Relaxed point defects in BaAg2F4 (Pnma)

Each is one defect in a periodic cell, named by the atoms that it adds and removes. Nearby atoms may have rearranged, and its site needn't be the most stable one. Unless it was free, the lattice is the bulk crystal's, which may come from another functional.

One F vacancy (Ag24Ba12F47, charge +1), relaxed in r2SCAN:
83
Lattice="9.9507 0 0 0 11.4733 0 0 0 11.859" pbc="T T T"
F 6.829 0.954 0.376
F 6.801 4.749 0.386
F 6.801 8.633 0.387
Ag 4.619 0.954 1.001
Ag 4.622 4.78 1.033
Ag 4.622 8.603 1.033
F 9.581 0.955 1.134
Ag 1.214 2.862 1.145
F 9.563 4.764 1.108
Ag 1.222 6.692 1.139
F 9.564 8.619 1.107
Ag 1.213 10.523 1.145
Ba 7.933 2.859 1.946
Ba 7.917 6.691 1.916
Ba 7.933 10.525 1.946
F 2.602 4.786 2.129
F 2.601 8.599 2.129
F 2.631 0.956 2.199
F 5.243 6.692 2.469
F 5.254 2.77 2.609
F 5.253 10.612 2.61
F 0.281 6.691 3.45
F 0.265 2.854 3.506
F 0.265 10.527 3.507
F 7.527 0.956 3.848
F 7.58 4.792 3.757
F 7.581 8.591 3.756
Ba 2.911 2.934 3.954
Ba 2.938 6.694 3.991
Ba 2.911 10.451 3.954
Ag 6.249 2.935 4.758
F 4.583 4.773 4.826
Ag 6.205 6.692 4.768
F 4.583 8.612 4.826
Ag 6.25 10.448 4.76
Ag 9.658 0.955 4.928
Ag 9.583 4.818 4.917
Ag 9.582 8.564 4.918
F 2.105 0.954 5.47
F 1.845 4.775 5.555
F 1.844 8.612 5.555
F 8.117 2.852 6.292
F 8.084 6.69 6.299
F 8.117 10.53 6.293
F 5.346 2.764 6.91
F 5.346 10.62 6.911
Ag 0.358 2.889 6.973
Ag 0.337 6.693 6.995
F 5.349 6.691 7.029
Ag 0.356 10.496 6.974
Ag 3.747 0.955 7.132
Ag 3.728 4.795 7.084
Ag 3.728 8.59 7.084
Ba 7.061 0.956 7.896
Ba 6.983 4.777 7.857
Ba 6.983 8.606 7.856
F 2.377 2.864 8.079
F 2.365 6.693 8.1
F 2.376 10.521 8.079
F 9.715 0.957 8.386
F 9.653 4.779 8.4
F 9.654 8.609 8.401
F 4.687 4.746 9.349
F 4.686 8.632 9.35
F 4.713 0.954 9.392
F 7.347 2.876 9.701
F 7.323 6.691 9.681
F 7.347 10.507 9.701
Ba 2.026 0.957 9.947
Ba 2.014 4.785 9.928
Ba 2.014 8.601 9.927
Ag 8.722 0.956 10.718
F 0.373 2.858 10.745
Ag 8.7 4.78 10.706
Ag 8.7 8.604 10.706
F 0.373 10.528 10.745
Ag 5.328 2.875 10.836
F 0.362 6.693 10.752
Ag 5.306 6.69 10.776
Ag 5.327 10.507 10.835
F 3.121 2.875 11.52
F 3.136 6.693 11.488
F 3.121 10.513 11.519

One F vacancy (Ag24Ba12F47, charge -1), loosely relaxed in r2SCAN:
83
Lattice="9.9507 0 0 0 11.4733 0 0 0 11.859" pbc="T T T"
F 6.851 0.955 0.439
F 6.858 4.84 0.421
F 6.858 8.542 0.418
Ag 4.618 0.958 0.929
Ag 4.645 4.864 1.043
Ag 4.644 8.526 1.042
F 9.564 0.955 1.102
Ag 1.221 2.887 1.089
F 9.577 4.81 1.114
Ag 1.229 6.693 1.113
F 9.578 8.572 1.112
Ag 1.221 10.498 1.09
Ba 7.933 2.875 1.97
Ba 7.933 10.507 1.969
F 2.63 0.957 2.103
F 2.61 4.883 2.108
Ba 8.001 6.693 2.081
F 2.61 8.506 2.105
F 5.273 2.846 2.47
F 5.286 6.696 2.519
F 5.273 10.547 2.469
F 0.326 2.851 3.311
F 0.325 10.528 3.312
F 0.271 6.695 3.629
F 7.692 0.954 3.779
Ba 2.965 2.946 3.845
F 7.598 4.735 3.832
F 7.596 8.649 3.831
Ba 2.967 10.436 3.844
Ba 2.938 6.701 4.043
Ag 0.113 0.955 4.823
Ag 6.176 2.722 4.809
F 4.615 4.762 4.763
Ag 6.206 6.694 4.791
F 4.617 8.626 4.764
Ag 6.176 10.662 4.81
F 4.292 0.957 4.948
Ag 9.587 4.575 5.018
Ag 9.587 8.81 5.017
F 1.885 4.778 5.507
F 1.885 8.61 5.508
F 7.973 2.862 6.344
F 8.108 6.692 6.28
F 7.974 10.52 6.343
Ag 2.424 0.956 6.504
Ag 0.38 6.695 6.862
Ag 0.319 2.565 6.974
F 5.331 2.914 7.046
Ag 3.743 4.695 7.046
F 5.336 6.692 7.015
Ag 3.742 8.691 7.046
F 5.331 10.471 7.046
Ag 0.32 10.818 6.975
Ba 7.02 4.78 7.836
Ba 7.019 8.607 7.837
Ba 6.793 0.953 7.95
F 2.394 6.694 7.993
F 2.557 2.826 8.232
F 9.758 4.644 8.2
F 9.758 8.745 8.203
F 2.557 10.563 8.233
F 9.463 0.954 8.676
F 4.744 4.849 9.398
F 4.743 8.538 9.398
F 7.348 2.958 9.722
F 7.471 6.692 9.671
F 7.347 10.427 9.723
F 4.796 0.957 9.825
Ba 2.052 4.79 9.845
Ba 2.053 8.6 9.845
Ba 2.088 0.955 9.99
F 0.425 2.922 10.727
Ag 8.749 4.772 10.684
F 0.381 6.694 10.675
Ag 8.749 8.615 10.683
F 0.425 10.465 10.728
Ag 8.667 0.956 10.777
Ag 5.418 6.694 10.823
Ag 5.365 3.022 10.896
Ag 5.364 10.366 10.894
F 3.148 6.693 11.448
F 3.133 2.957 11.54
F 3.133 10.431 11.539

One Ag vacancy (Ag23Ba12F48, charge -1), relaxed in r2SCAN:
83
Lattice="9.9507 0 0 0 11.4733 0 0 0 11.859" pbc="T T T"
F 6.836 4.731 0.347
F 6.836 8.656 0.349
F 6.836 0.958 0.377
Ag 4.57 0.959 1.037
F 9.561 0.957 1.101
Ag 1.282 2.775 1.129
Ag 4.607 4.727 1.064
F 9.582 4.751 1.082
F 9.582 8.636 1.082
Ag 4.608 8.662 1.064
Ag 1.281 10.613 1.13
Ag 1.214 6.693 1.168
Ba 7.94 2.851 1.945
Ba 7.921 6.69 1.86
Ba 7.941 10.54 1.945
F 2.586 4.679 2.183
F 2.586 8.71 2.183
F 2.599 0.958 2.303
F 5.261 6.695 2.376
F 5.252 2.865 2.474
F 5.252 10.528 2.472
F 0.254 6.69 3.401
F 0.289 2.882 3.466
F 0.289 10.501 3.465
F 7.57 4.812 3.723
F 7.57 8.574 3.722
F 7.595 0.958 3.778
Ba 2.945 6.692 3.901
Ba 2.944 2.837 4.178
Ba 2.943 10.554 4.178
Ag 6.178 2.893 4.759
F 4.582 4.84 4.78
Ag 6.214 6.694 4.758
F 4.581 8.547 4.78
Ag 6.177 10.496 4.757
F 4.671 0.958 4.854
Ag 9.575 0.957 4.933
Ag 9.578 4.793 4.886
Ag 9.578 8.593 4.888
F 1.831 4.896 5.542
F 1.831 8.489 5.541
F 1.771 0.959 5.639
F 8.038 2.903 6.278
F 8.101 6.693 6.287
F 8.037 10.484 6.276
Ag 0.278 2.911 6.963
F 5.337 3.046 7.006
Ag 0.39 6.694 6.967
F 5.337 10.341 7.006
Ag 0.278 10.478 6.961
Ag 3.735 4.853 7.089
F 5.374 6.694 7.054
Ag 3.734 8.534 7.089
Ba 6.721 0.959 7.749
Ba 7.014 4.796 7.913
Ba 7.013 8.592 7.913
F 2.303 3.088 8.01
F 2.304 10.301 8.012
F 2.402 6.693 8.177
F 9.552 0.957 8.254
F 9.679 4.828 8.442
F 9.679 8.567 8.44
Ba 2.151 0.958 9.543
F 4.735 4.798 9.509
F 4.732 8.585 9.508
F 4.79 0.955 9.556
F 7.372 2.832 9.636
F 7.371 10.553 9.635
F 7.38 6.695 9.783
Ba 2.058 4.77 9.988
Ba 2.057 8.616 9.988
Ag 8.746 0.956 10.619
F 0.467 2.78 10.679
Ag 8.757 4.697 10.7
Ag 8.756 8.691 10.7
F 0.469 10.608 10.68
F 0.397 6.695 10.78
Ag 5.402 2.865 10.899
Ag 5.355 6.693 10.917
Ag 5.402 10.521 10.899
F 3.137 2.745 11.428
F 3.138 10.64 11.43
F 3.131 6.694 11.6

One Ba vacancy (Ag24Ba11F48, charge -2), loosely relaxed in r2SCAN:
83
Lattice="9.9507 0 0 0 11.4733 0 0 0 11.859" pbc="T T T"
F 6.798 0.953 0.358
F 6.801 4.855 0.393
F 6.801 8.533 0.394
Ag 4.576 0.956 1.043
F 9.548 0.954 0.994
Ag 4.578 4.732 0.998
Ag 4.577 8.656 0.998
F 9.578 4.826 1.136
F 9.577 8.56 1.136
Ag 1.222 2.825 1.179
Ag 1.225 6.693 1.155
Ag 1.223 10.56 1.179
Ba 7.923 2.876 1.85
Ba 7.923 10.511 1.853
Ba 7.87 6.691 1.985
F 2.557 4.722 2.166
F 2.559 8.665 2.169
F 2.597 0.955 2.26
F 5.176 6.695 2.366
F 5.247 2.856 2.455
F 5.247 10.533 2.458
F 0.288 2.842 3.453
F 0.243 6.691 3.482
F 0.289 10.537 3.454
F 7.602 0.956 3.654
F 7.507 4.753 3.7
F 7.508 8.633 3.7
Ba 2.927 6.69 3.913
Ba 2.974 2.882 4.085
Ba 2.974 10.506 4.087
F 4.585 4.857 4.746
F 4.584 8.528 4.747
F 4.601 0.956 4.79
Ag 6.251 2.801 4.771
Ag 6.205 6.692 4.806
Ag 6.25 10.585 4.772
Ag 9.549 0.956 4.944
Ag 9.567 4.77 4.892
Ag 9.566 8.613 4.893
F 1.867 0.956 5.59
F 1.868 4.86 5.551
F 1.868 8.524 5.551
F 8.225 3.094 6.07
F 8.225 10.293 6.068
F 8.062 6.69 6.325
F 5.21 3.041 6.88
Ag 0.343 6.693 6.926
F 5.208 10.344 6.879
Ag 0.368 2.805 6.988
Ag 0.365 10.585 6.989
Ag 3.747 4.891 7.063
F 5.439 6.69 7.115
Ag 3.748 8.492 7.064
Ag 4.147 0.957 7.235
Ba 7.022 4.632 7.878
Ba 7.021 8.75 7.872
F 2.397 2.862 8.122
F 2.394 6.693 8.11
F 2.395 10.525 8.12
F 9.81 0.96 8.393
F 9.734 4.787 8.371
F 9.733 8.604 8.368
F 4.703 4.784 9.43
F 4.702 8.597 9.428
F 4.514 0.955 9.6
F 7.376 6.694 9.608
F 7.409 3.059 9.948
Ba 2.055 4.763 9.916
Ba 2.054 8.624 9.914
F 7.407 10.324 9.944
Ba 1.945 0.958 9.96
Ag 8.487 0.955 10.37
Ag 8.741 4.886 10.727
F 0.428 6.695 10.726
Ag 8.74 8.501 10.727
Ag 5.33 2.822 10.808
F 0.387 2.925 10.779
Ag 5.369 6.693 10.817
F 0.386 10.464 10.778
Ag 5.328 10.561 10.808
F 3.114 2.885 11.538
F 3.114 6.696 11.518
F 3.112 10.503 11.536

One Ba vacancy (Ag24Ba11F48, charge -1, atomic moments summing to 1 μB), loosely relaxed in r2SCAN:
83
Lattice="9.9507 0 0 0 11.4733 0 0 0 11.859" pbc="T T T"
F 6.845 0.957 0.388
F 6.814 4.758 0.384
F 6.812 8.628 0.384
Ag 4.624 4.679 1.026
Ag 4.626 8.706 1.031
Ag 4.63 0.959 1.107
F 9.583 0.957 1.112
Ag 1.283 2.738 1.138
F 9.613 4.762 1.084
F 9.614 8.623 1.083
Ag 1.283 10.649 1.138
Ag 1.205 6.693 1.156
Ba 7.968 2.863 1.91
Ba 7.905 6.699 1.852
Ba 7.97 10.519 1.91
F 2.603 4.632 2.126
F 2.605 8.754 2.122
F 2.65 0.958 2.339
F 5.231 6.692 2.324
F 5.251 2.841 2.557
F 5.251 10.553 2.557
F 0.256 6.688 3.389
F 0.287 2.875 3.486
F 0.287 10.508 3.484
F 7.597 0.957 3.744
F 7.553 4.852 3.665
F 7.552 8.535 3.663
Ba 2.963 6.698 3.812
Ba 2.894 2.876 4.16
Ba 2.895 10.505 4.159
Ag 6.269 2.953 4.729
Ag 6.27 10.431 4.729
F 4.578 4.868 4.792
Ag 6.231 6.694 4.809
F 4.578 8.518 4.791
F 4.653 0.956 4.946
Ag 9.551 4.833 4.895
Ag 9.55 8.552 4.892
Ag 9.556 0.956 4.962
F 1.834 4.958 5.499
F 1.832 8.428 5.498
F 1.813 0.955 5.622
F 8.108 3.18 6.102
F 8.107 10.202 6.102
F 8.024 6.696 6.412
F 5.078 3.049 6.906
F 5.079 10.331 6.907
Ag 0.253 2.904 6.967
Ag 0.305 6.695 6.997
Ag 0.256 10.483 6.967
Ag 4.884 0.954 7.106
Ag 3.659 4.967 7.091
F 5.353 6.695 7.133
Ag 3.658 8.419 7.09
F 2.317 3.067 8.009
Ba 6.963 4.683 7.954
Ba 6.962 8.706 7.953
F 2.32 10.316 8.011
F 9.777 0.957 8.248
F 2.318 6.694 8.212
F 9.659 4.795 8.448
F 9.658 8.597 8.45
F 4.759 0.945 9.215
F 4.66 4.765 9.486
F 4.66 8.617 9.49
Ba 2.052 0.95 9.629
F 7.325 6.693 9.712
F 7.36 2.972 9.906
F 7.357 10.413 9.91
Ba 2.006 4.759 9.996
Ba 2.005 8.635 10
Ag 8.601 0.955 10.376
F 0.431 2.772 10.73
Ag 8.73 4.784 10.722
Ag 8.73 8.604 10.725
F 0.43 10.614 10.731
Ag 5.346 2.757 10.834
F 0.351 6.695 10.761
Ag 5.344 10.625 10.837
Ag 5.312 6.691 10.865
F 3.161 2.708 11.4
F 3.161 10.68 11.405
F 3.089 6.692 11.57

One interstitial F atom (Ag24Ba12F49, charge +1), loosely relaxed in r2SCAN:
85
Lattice="9.9507 0 0 0 11.4733 0 0 0 11.859" pbc="T T T"
F 6.757 4.815 0.341
F 7.005 0.659 0.421
F 6.86 8.677 0.419
Ag 4.573 4.741 0.983
F 9.533 4.782 1.017
Ag 4.64 8.571 0.998
F 9.717 0.946 1.077
Ag 1.228 2.944 1.118
Ag 1.254 6.672 1.099
F 9.67 8.557 1.103
Ag 1.338 10.473 1.135
Ag 4.889 0.409 1.351
Ba 7.885 2.826 1.791
Ba 7.92 6.669 1.911
Ba 8.148 10.444 2.046
F 2.786 0.781 2.115
F 2.566 4.801 2.136
F 2.664 8.667 2.181
F 5.275 2.748 2.388
F 5.239 6.671 2.418
F 5.393 10.389 2.714
F 0.311 2.829 3.288
F 0.28 6.671 3.438
F 0.345 10.528 3.59
F 7.597 0.966 3.713
F 7.605 4.703 3.696
F 7.605 8.541 3.816
Ba 3.012 2.833 3.874
Ba 2.943 6.68 3.967
Ba 2.931 10.468 4.145
Ag 6.232 2.842 4.696
F 4.595 4.759 4.745
Ag 6.202 6.652 4.702
F 4.61 0.916 4.801
Ag 9.625 4.694 4.787
F 4.588 8.559 4.828
Ag 6.279 10.453 4.849
Ag 9.595 1.036 4.864
Ag 9.614 8.581 4.913
F 1.854 1.051 5.525
F 1.848 4.69 5.49
F 1.839 8.547 5.612
F 8.14 2.82 6.236
F 8.1 6.689 6.209
F 8.139 10.516 6.294
F 5.352 2.904 6.94
Ag 0.332 6.678 6.869
Ag 3.674 0.993 7.015
Ag 0.382 2.82 6.97
Ag 3.695 4.794 6.983
F 5.362 6.676 6.958
F 5.375 10.475 7.023
Ag 0.33 10.618 7.025
Ag 3.762 8.607 7.077
Ba 7.007 4.788 7.707
Ba 6.978 0.958 7.804
Ba 7.01 8.565 7.836
F 2.355 6.732 7.946
F 2.33 10.634 8.101
F 2.368 2.895 8.156
F 9.58 4.782 8.278
F 9.657 8.606 8.337
F 9.651 1.01 8.519
F 4.635 1.008 9.08
F 4.654 4.892 9.192
F 4.693 8.6 9.337
F 7.366 10.519 9.641
F 7.13 2.879 9.689
F 7.295 6.632 9.663
Ba 1.8 4.915 9.763
Ba 1.991 8.637 9.827
Ba 2.113 1.024 10.074
Ag 4.951 3.156 10.387
Ag 8.593 4.768 10.649
Ag 8.677 0.939 10.682
F 0.252 2.894 10.721
F 0.258 6.781 10.715
Ag 8.692 8.662 10.704
Ag 5.354 10.503 10.721
Ag 5.296 6.718 10.801
F 0.408 10.549 10.764
F 3.077 6.71 11.373
F 3.193 10.396 11.425
F 2.89 3.345 11.456
F 4.598 1.512 11.562

One interstitial F atom (Ag24Ba12F49, charge -1), loosely relaxed in r2SCAN:
85
Lattice="9.9507 0 0 0 11.4733 0 0 0 11.859" pbc="T T T"
F 6.784 0.915 0.284
F 6.836 4.782 0.296
F 6.787 8.591 0.35
Ag 4.554 0.897 0.937
Ag 4.616 4.762 0.893
F 9.49 0.923 0.986
F 9.55 4.753 1.049
Ag 4.58 8.644 0.967
Ag 1.17 2.804 1.063
F 9.503 8.607 1.081
Ag 1.17 10.519 1.066
Ag 1.164 6.725 1.151
Ba 7.903 2.85 1.835
Ba 7.929 6.676 1.904
Ba 7.869 10.502 1.921
F 2.56 4.844 1.951
F 2.532 0.923 2.089
F 2.555 8.616 2.075
F 5.27 2.853 2.294
F 5.263 6.677 2.348
F 5.211 10.519 2.414
F 0.257 2.834 3.323
F 0.197 10.488 3.283
F 0.238 6.687 3.444
F 7.566 1.001 3.72
Ba 2.985 2.951 3.741
F 7.56 4.736 3.708
F 7.511 8.562 3.724
Ba 2.986 6.684 3.863
Ba 2.838 10.487 3.922
F 4.487 0.951 4.67
Ag 6.169 2.807 4.717
F 4.644 4.772 4.728
Ag 6.202 6.684 4.725
Ag 6.124 10.556 4.714
Ag 9.598 4.685 4.845
F 4.565 8.613 4.769
Ag 9.648 1.043 4.882
Ag 9.56 8.696 4.875
F 1.87 4.937 5.403
F 1.847 8.368 5.462
F 2.028 2.07 5.819
F 1.249 11.13 5.79
F 8.067 2.895 6.234
F 7.994 10.441 6.193
F 8.068 6.67 6.271
Ag 0.399 6.641 6.81
Ag 3.608 0.873 7.013
F 5.338 2.83 6.978
Ag 0.382 2.938 7.034
Ag 3.648 4.655 7.012
F 5.262 6.645 6.95
Ag 3.645 8.597 7.043
F 5.275 10.528 6.992
Ag 0.256 10.051 7.351
Ba 7.003 0.928 7.746
Ba 6.944 4.756 7.801
Ba 6.889 8.565 7.779
F 2.345 6.676 8.13
F 2.507 2.944 8.323
F 2.562 10.429 8.276
F 9.648 0.918 8.362
F 9.654 4.782 8.359
F 9.527 8.354 8.527
F 4.732 0.924 9.35
F 4.707 4.788 9.405
F 4.703 8.551 9.388
F 7.346 2.84 9.599
F 7.321 6.663 9.615
F 7.347 10.47 9.567
Ba 2.024 0.938 9.869
Ba 2.038 4.798 9.992
Ba 2.046 8.555 9.974
Ag 8.674 0.915 10.6
Ag 8.696 4.764 10.627
F 0.361 10.465 10.643
Ag 5.311 2.823 10.726
F 0.354 2.857 10.687
Ag 8.634 8.578 10.714
Ag 5.323 10.503 10.723
F 0.342 6.677 10.783
Ag 5.355 6.691 10.811
F 3.117 2.816 11.518
F 3.148 6.71 11.546
F 3.113 10.52 11.491

One interstitial Ag atom (Ag25Ba12F48, charge +1), loosely relaxed in r2SCAN:
85
Lattice="9.9507 0 0 0 11.4733 0 0 0 11.859" pbc="T T T"
F 6.857 0.968 0.351
F 6.874 4.801 0.356
F 6.856 8.589 0.364
Ag 4.638 0.997 1.112
F 9.564 1.009 1.081
Ag 4.613 4.79 1.086
F 9.538 4.789 1.12
F 9.562 8.549 1.074
Ag 4.63 8.555 1.11
Ag 1.262 2.921 1.232
Ag 1.267 6.648 1.235
Ag 1.285 10.513 1.342
Ba 7.956 10.516 1.921
Ba 7.914 2.888 2.037
Ba 7.92 6.683 2.064
F 2.588 0.982 2.228
F 2.586 8.575 2.241
F 2.566 4.789 2.261
F 5.279 10.515 2.441
F 5.245 2.894 2.479
F 5.246 6.675 2.491
F 0.253 2.873 3.512
F 0.259 6.687 3.532
F 0.268 10.515 3.507
F 7.567 0.928 3.78
F 7.572 8.65 3.816
F 7.558 4.773 3.865
Ba 2.993 10.517 4.035
Ba 2.916 2.867 4.068
Ba 2.918 6.696 4.085
Ag 6.232 10.536 4.738
F 4.608 0.974 4.836
Ag 6.177 2.864 4.758
F 4.587 4.774 4.812
Ag 6.172 6.681 4.755
F 4.619 8.595 4.849
Ag 9.59 0.956 4.934
Ag 9.599 8.61 4.943
Ag 9.604 4.773 4.972
F 1.834 0.909 5.607
F 1.835 4.775 5.64
F 1.838 8.662 5.614
F 8.13 2.84 6.237
F 8.131 6.698 6.221
F 8.126 10.539 6.356
F 5.256 10.533 6.928
F 5.267 2.888 6.985
F 5.261 6.657 6.973
Ag 0.37 10.525 7.011
Ag 3.685 0.936 7.108
Ag 0.324 2.838 7.067
Ag 3.72 4.775 7.083
Ag 0.32 6.717 7.065
Ag 3.687 8.632 7.111
Ba 6.898 1.008 7.747
Ba 6.992 4.777 7.72
Ba 6.891 8.556 7.685
F 2.364 2.822 8.094
F 2.361 6.735 8.087
F 2.326 10.524 8.205
F 9.646 4.78 8.489
F 9.588 0.942 8.595
F 9.584 8.616 8.577
F 4.746 1.011 9.428
F 4.803 4.774 9.374
F 4.734 8.543 9.393
F 6.872 10.493 9.413
F 7.304 2.938 9.533
F 7.284 6.652 9.481
Ba 2.205 4.786 9.89
Ba 2.191 1.001 10.028
Ba 2.186 8.56 10.014
Ag 8.847 10.489 10.045
Ag 8.743 4.782 10.717
Ag 8.679 1.626 10.837
F 0.591 2.971 10.766
F 0.598 6.596 10.766
Ag 8.652 7.874 10.845
Ag 5.405 2.909 10.887
Ag 5.405 6.661 10.866
F 0.735 10.522 10.936
Ag 5.278 10.504 10.977
F 3.213 2.925 11.608
F 3.216 6.651 11.599
F 3.183 10.511 11.675

One interstitial Ba atom (Ag24Ba13F48, charge +2), loosely relaxed in r2SCAN:
85
Lattice="9.9507 0 0 0 11.4733 0 0 0 11.859" pbc="T T T"
F 6.816 4.805 0.356
F 6.767 0.908 0.458
F 6.764 8.623 0.48
Ag 4.633 4.795 1.024
F 9.56 0.948 1.153
F 9.585 4.791 1.213
F 9.559 8.603 1.162
Ag 1.222 10.507 1.227
Ag 4.571 1.256 1.321
Ag 1.199 2.871 1.261
Ag 1.203 6.702 1.26
Ag 4.555 8.274 1.314
Ba 7.914 2.881 1.95
Ba 7.921 6.683 1.997
F 2.611 4.793 2.148
F 5.185 10.505 2.101
Ba 8.026 10.512 2.088
F 2.484 0.955 2.256
F 2.481 8.594 2.276
F 5.263 3.038 2.61
F 5.267 6.525 2.645
F 0.258 2.883 3.521
F 0.266 6.667 3.55
F 0.296 10.521 3.603
F 7.544 4.763 3.743
F 7.492 0.994 3.79
F 7.523 8.577 3.845
Ba 2.908 2.907 4.016
Ba 2.909 6.651 4.042
Ba 2.93 10.516 4.038
Ag 6.174 10.522 4.592
Ag 6.237 2.962 4.833
Ag 6.233 6.565 4.847
F 4.589 0.971 4.859
Ag 9.6 1.044 4.893
Ag 9.568 4.762 4.929
Ag 9.629 8.53 4.912
F 4.595 8.592 4.865
F 4.52 4.767 4.986
F 1.9 0.961 5.685
F 1.876 4.765 5.706
F 1.908 8.609 5.698
F 8.195 10.544 6.045
F 8.225 2.984 6.248
F 8.222 6.538 6.24
Ag 0.322 10.543 6.836
F 5.765 10.517 6.915
Ag 3.715 1.713 7.009
Ag 0.486 2.957 7.005
Ag 0.486 6.58 6.988
Ag 3.736 7.888 7.023
F 5.601 2.957 7.164
Ag 3.788 4.778 7.215
F 5.597 6.594 7.17
Ag 3.838 10.54 7.6
Ba 7.248 1.01 7.716
Ba 7.266 8.548 7.674
Ba 7.204 4.774 8.035
F 9.787 8.513 8.313
F 9.766 1.058 8.382
F 2.384 2.962 8.408
F 2.393 6.58 8.38
F 1.94 10.546 8.394
F 9.804 4.78 8.571
F 4.65 0.863 9.31
F 4.641 8.691 9.284
F 4.698 4.776 9.438
F 7.507 10.496 9.449
F 7.347 2.737 9.786
F 7.353 6.84 9.757
Ba 1.867 1.016 10.116
Ba 1.862 8.551 10.061
Ba 2.036 4.784 10.229
Ag 8.671 0.954 10.76
Ag 5.307 2.867 10.785
Ag 8.71 4.796 10.817
Ag 5.315 6.69 10.768
Ag 8.665 8.599 10.766
F 0.28 2.906 10.919
F 0.287 6.673 10.904
F 0.198 10.507 10.871
Ba 5.474 10.496 10.998
F 2.993 10.503 11.467
F 3.178 6.811 11.623
F 3.182 2.777 11.652

F in place of one Ag atom (Ag23Ba12F49, charge -2), loosely relaxed in r2SCAN:
84
Lattice="9.9507 0 0 0 11.4733 0 0 0 11.859" pbc="T T T"
F 6.869 4.739 0.33
F 6.869 8.648 0.331
F 6.898 0.958 0.404
Ag 4.555 0.958 0.981
F 9.601 0.957 1.093
Ag 4.55 4.712 1.098
F 9.59 4.772 1.074
F 9.589 8.615 1.073
Ag 4.549 8.676 1.1
Ag 1.334 2.719 1.158
Ag 1.198 6.695 1.198
Ag 1.334 10.669 1.157
Ba 7.915 6.688 1.829
Ba 7.997 2.849 1.921
Ba 7.997 10.544 1.921
F 2.508 4.632 2.225
F 2.507 8.756 2.228
F 5.262 6.693 2.288
F 2.648 0.956 2.408
F 5.286 2.875 2.426
F 5.285 10.517 2.425
F 0.189 6.691 3.42
F 0.28 2.892 3.487
F 0.28 10.49 3.485
F 7.584 0.957 3.709
F 7.577 4.825 3.688
F 7.577 8.563 3.688
Ba 2.903 6.688 3.82
Ba 2.965 2.825 4.29
Ba 2.964 10.567 4.292
F 4.777 0.956 4.74
Ag 6.216 2.937 4.676
F 4.571 4.895 4.665
Ag 6.214 6.692 4.745
F 4.572 8.492 4.663
Ag 6.217 10.451 4.676
Ag 9.563 4.763 4.899
Ag 9.563 8.622 4.899
Ag 9.459 0.956 4.988
F 1.641 0.957 5.525
F 1.815 4.967 5.526
F 1.815 8.418 5.525
F 8.142 6.691 6.236
F 7.996 2.835 6.29
F 7.995 10.556 6.291
F 5.327 3.282 6.845
F 5.327 10.105 6.843
Ag 0.2 2.917 7.012
Ag 0.445 6.692 6.971
Ag 0.199 10.469 7.011
Ag 3.702 4.952 7.065
F 5.431 6.693 7.056
Ag 3.702 8.431 7.063
F 3.769 0.955 7.426
Ba 6.224 0.959 7.676
Ba 7.073 4.807 7.904
Ba 7.074 8.576 7.902
F 2.187 3.272 8.017
F 2.187 10.113 8.014
F 9.786 0.956 8.297
F 2.432 6.691 8.271
F 9.693 4.888 8.477
F 9.693 8.496 8.475
Ba 2.299 0.958 9.403
F 7.375 2.79 9.51
F 4.775 4.816 9.523
F 4.776 8.568 9.517
F 7.376 10.593 9.511
F 7.427 6.694 9.798
F 4.904 0.956 9.98
Ba 2.09 4.763 10.07
Ba 2.091 8.62 10.067
Ag 8.763 0.956 10.516
F 0.492 2.794 10.714
Ag 8.78 4.652 10.685
Ag 8.781 8.736 10.684
F 0.495 10.593 10.713
F 0.42 6.694 10.821
Ag 5.395 6.694 10.938
Ag 5.527 2.977 10.982
Ag 5.527 10.408 10.982
F 3.188 2.804 11.478
F 3.19 10.574 11.48
F 3.168 6.694 11.699

F in place of one Ba atom (Ag24Ba11F49, charge -1, atomic moments summing to 2 μB), loosely relaxed in r2SCAN:
84
Lattice="9.9507 0 0 0 11.4733 0 0 0 11.859" pbc="T T T"
F 6.758 0.808 0.288
F 6.741 5.085 0.438
F 6.826 8.572 0.408
Ag 4.637 8.705 1.014
Ag 4.57 0.858 1.061
F 9.553 0.932 1.054
Ag 4.636 4.719 1.101
F 9.608 4.864 1.102
F 9.632 8.609 1.092
Ag 1.249 10.614 1.13
Ag 1.27 2.751 1.154
Ag 1.263 6.724 1.183
Ba 7.91 2.871 1.611
Ba 7.947 10.533 1.885
Ba 7.938 6.755 2.017
F 2.616 4.695 2.151
F 2.623 8.707 2.154
F 2.623 0.919 2.316
F 5.238 2.777 2.461
F 5.254 6.775 2.459
F 5.254 10.523 2.6
F 0.291 2.881 3.359
F 0.31 6.707 3.467
F 0.269 10.492 3.454
F 7.553 1.036 3.621
F 7.552 4.711 3.56
F 7.57 8.623 3.792
Ba 2.998 6.711 3.894
Ba 2.924 2.84 4.133
Ba 2.894 10.5 4.16
Ag 6.295 2.913 4.635
F 4.596 4.831 4.666
Ag 9.583 4.768 4.791
Ag 6.234 6.617 4.826
Ag 6.279 10.516 4.781
Ag 9.482 1.001 4.865
F 4.614 8.559 4.902
Ag 9.619 8.576 4.915
F 4.553 0.889 5.005
F 1.691 0.956 5.531
F 1.87 4.903 5.516
F 1.872 8.442 5.577
F 8.165 3.153 6.026
F 8.174 10.271 6.098
F 8.056 6.489 6.349
F 5.023 3.128 6.737
Ag 0.325 6.598 6.945
Ag 0.256 2.923 6.951
Ag 0.262 10.495 6.975
Ag 5.292 1.066 7.107
Ag 3.681 4.966 7.08
F 5.422 6.557 7.127
Ag 3.757 8.509 7.122
F 5.323 10.408 7.069
Ba 7.036 8.578 7.843
F 2.238 3.058 8.02
Ba 6.993 4.442 8.033
F 2.267 10.348 7.992
F 9.76 0.957 8.196
F 2.352 6.653 8.163
F 6.822 1.757 8.442
F 9.686 8.517 8.394
F 9.656 4.754 8.507
F 4.417 0.893 9.391
F 4.672 8.533 9.391
F 4.699 4.663 9.484
F 7.352 6.628 9.63
Ba 1.912 0.956 9.734
Ba 2.013 8.618 9.945
F 7.333 10.26 9.865
Ba 2.078 4.736 10.022
Ag 8.31 0.975 10.059
F 7.49 3.179 10.613
Ag 5.312 2.618 10.725
Ag 8.718 8.567 10.724
F 0.34 10.526 10.701
Ag 5.27 10.563 10.668
F 0.401 2.876 10.764
Ag 8.788 5.008 10.758
F 0.387 6.701 10.766
Ag 5.346 6.68 10.848
F 3.142 2.74 11.486
F 3.114 6.722 11.547
F 3.11 10.558 11.453
